Relaxed surfaces of Ba4TeSeSi (I212121)

Miller indices refer to the conventional cell with roughly a = 10.0 Å, b = 10.0 Å, c = 10.0 Å. A slab's termination, or an adsorbate's site, needn't be the most stable one. Unless it was free, the lattice is the bulk crystal's, which may come from another functional.

A (001) slab with H added as an adsorbate (Ba16HSe4Si4Te4, net moment 1 μB), relaxed in r2SCAN+rVV10 with the first 15 atoms held:
29
Lattice="0 10.0608 0 -10.0655 0 0 0 0 26.0546" pbc="T T F"
Se -2.222 1.168 6.984
Ba -9.369 0.231 7.232
Ba -1.072 4.157 7.489
Si -10.041 7.298 8.182
Ba -2.977 8.367 8.305
Ba -6.99 6.878 8.618
Te -6.24 0.005 9.067
Te -3.99 5.105 9.08
Ba -3.135 1.789 10.004
Ba -6.931 3.241 10.004
Si 0 2.515 10.51
Ba -0.612 5.716 10.972
Ba -9.454 9.375 10.972
Se -7.549 6.346 11.777
Se -2.516 8.745 11.777
Ba -4.401 5.697 12.455
Ba -5.658 9.414 12.512
Si -5.048 2.513 13.01
Ba -1.86 1.957 13.487
Ba -8.199 3.174 13.547
Te -1.239 5.194 14.443
Te -8.969 9.921 14.428
Ba -2.068 8.43 14.963
Ba -8.128 6.619 15.224
Si -5.106 7.676 15.263
Ba -6.051 0.876 16.115
Ba -4.352 4.568 16.111
H -4.079 7.349 16.39
Se -7.309 3.808 16.544

A (001) slab with H added as an adsorbate (Ba16HSe4Si4Te4, net moment 1 μB), relaxed in r2SCAN+rVV10 with the first 15 atoms held:
29
Lattice="0 10.0608 0 -10.0655 0 0 0 0 26.0546" pbc="T T F"
Se -2.222 1.168 6.984
Ba -9.369 0.231 7.232
Ba -1.072 4.157 7.489
Si -10.041 7.298 8.182
Ba -2.977 8.367 8.305
Ba -6.99 6.878 8.618
Te -6.24 0.005 9.067
Te -3.99 5.105 9.08
Ba -3.135 1.789 10.004
Ba -6.931 3.241 10.004
Si 0 2.515 10.51
Ba -0.612 5.716 10.972
Ba -9.454 9.375 10.972
Se -7.549 6.346 11.777
Se -2.516 8.745 11.777
Ba -4.398 5.708 12.469
Ba -5.677 9.402 12.486
Si -5.014 2.52 12.983
Ba -1.837 1.979 13.466
Ba -8.156 3.218 13.569
Te -1.147 5.218 14.446
Te -8.952 9.996 14.441
H -4.444 9.074 14.832
Ba -1.983 8.436 14.976
Ba -8.042 6.722 15.175
Si -5.038 7.738 15.401
Ba -5.967 0.931 16.09
Ba -4.172 4.653 16.208
Se -7.143 3.953 16.51

A (001) slab with H added as an adsorbate (Ba16HSe4Si4Te4, net moment 1 μB), relaxed in HSE06+D4 with the first 15 atoms held:
29
Lattice="0 10.0608 0 -10.0655 0 0 0 0 26.0546" pbc="T T F"
Se -2.222 1.168 6.984
Ba -9.369 0.231 7.232
Ba -1.072 4.157 7.489
Si -10.041 7.298 8.182
Ba -2.977 8.367 8.305
Ba -6.99 6.878 8.618
Te -6.24 0.005 9.067
Te -3.99 5.105 9.08
Ba -3.135 1.789 10.004
Ba -6.931 3.241 10.004
Si 0 2.515 10.51
Ba -0.612 5.716 10.972
Ba -9.454 9.375 10.972
Se -7.549 6.346 11.777
Se -2.516 8.745 11.777
Ba -4.438 5.65 12.473
Ba -5.678 9.406 12.533
Si -5.069 2.495 12.997
Ba -1.9 1.959 13.491
Ba -8.22 3.135 13.533
Te -1.255 5.188 14.421
Te -8.987 9.898 14.412
Ba -2.094 8.41 14.954
Ba -8.139 6.606 15.214
Si -5.119 7.652 15.233
Ba -6.064 0.86 16.094
Ba -4.367 4.556 16.109
H -4.131 7.369 16.414
Se -7.314 3.797 16.51
